Relaxed crystal structures

Zr6As2O (C2/m), relaxed in r2SCAN:
{"group": "C2/m", "cell": {"a": 10.818, "b": 3.603, "c": 8.558, "beta": 92.08}, "sites": [["Zr", "4i", 0.0571, 0, 0.7471], ["Zr", "4i", 0.3624, 0, 0.5545], ["Zr", "4i", 0.3657, 0, 0.9565], ["As", "4i", 0.2434, 0, 0.2504], ["O", "2a", 0, 0, 0]]}

Zr3ZnO (Cmcm), relaxed in r2SCAN:
{"group": "Cmcm", "cell": {"a": 3.402, "b": 11.254, "c": 8.848}, "sites": [["Zr", "4c", 0, 0.0522, 0.25], ["Zr", "8f", 0, 0.3696, 0.0459], ["Zn", "4c", 0, 0.7483, 0.25], ["O", "4a", 0, 0, 0]]}

HfZrO (P21/c), relaxed in r2SCAN:
{"group": "P2_1/c", "cell": {"a": 5.558, "b": 5.154, "c": 6.52, "beta": 90.32}, "sites": [["Hf", "4e", 0.0812, 0.2402, 0.375], ["Zr", "4e", 0.417, 0.7456, 0.8734], ["O", "4e", 0.2436, 0.0015, 0.1201]]}

HfZrO (Pmn21), relaxed in r2SCAN:
{"group": "Pmn2_1", "cell": {"a": 3.186, "b": 5.126, "c": 5.72}, "sites": [["Hf", "2a", 0, -0.0096, 0.33], ["Zr", "2a", 0, 0.5127, 0.6515], ["O", "2a", 0, 0.7584, -0.0058]]}
